Relaxed structures: Pbca HfO2(010) on Fm-3m SrO(100)

1 cell of HfO2(010) on 2 of SrO(100), with [001] along [001]; the film is strained by +2.2% and −1.2% in the plane and −0.2% along its normal. The learned potential PET-MAD placed the film on the substrate, for up to three pairs of terminations. DFT then relaxed up to 6 Å on each side of the interface, with the rest of the substrate held and the rest of the film rigid, and the same atoms of each slab alone.

The strained slab of Pbca HfO2(010) alone (16 Hf and 32 O atoms), relaxed in r2SCAN+rVV10:
48
Lattice="3.6408 3.6408 0 -3.6408 3.6408 0 0 0 33.6" pbc="T T F"
O 0.065 2.349 7.228
O -2.41 3.514 7.227
Hf -1.596 2.015 8.226
Hf -2.077 5.175 8.226
O 1.91 3.63 9.038
O -0.051 5.31 9.038
O 0.058 1.677 9.655
O -1.74 3.521 9.655
Hf 0.212 3.688 10.478
Hf -0.109 7.008 10.477
O 1.858 2.644 11.429
O 0.935 5.362 11.428
O 0.05 0.789 12.233
O -0.851 3.529 12.232
Hf -1.627 1.821 13.169
Hf -1.885 5.208 13.171
O 1.815 3.501 14.08
O 0.078 5.405 14.08
O 0.093 1.752 14.548
O -1.812 3.485 14.547
Hf 0.151 3.685 15.459
Hf -0.104 7.069 15.46
O 1.857 4.453 16.399
O -0.876 5.361 16.398
O 0.036 2.632 17.201
O -2.697 3.541 17.203
Hf -1.667 1.864 18.142
Hf -1.925 5.251 18.14
O 1.916 3.572 19.053
O 0.008 5.304 19.052
O -0.006 1.681 19.52
O -1.743 3.586 19.519
Hf 0.192 3.642 20.431
Hf -0.064 7.027 20.43
O 1.864 2.617 21.375
O 0.962 5.355 21.374
O 0.031 0.828 22.177
O -0.889 3.546 22.178
Hf -1.608 1.872 23.126
Hf -1.934 5.186 23.126
O 1.877 3.502 23.952
O 0.077 5.342 23.954
O 0.085 1.811 24.579
O -1.872 3.493 24.58
Hf 0.216 3.841 25.372
Hf -0.264 7.001 25.374
O 1.877 4.131 26.401
O -0.547 5.342 26.407
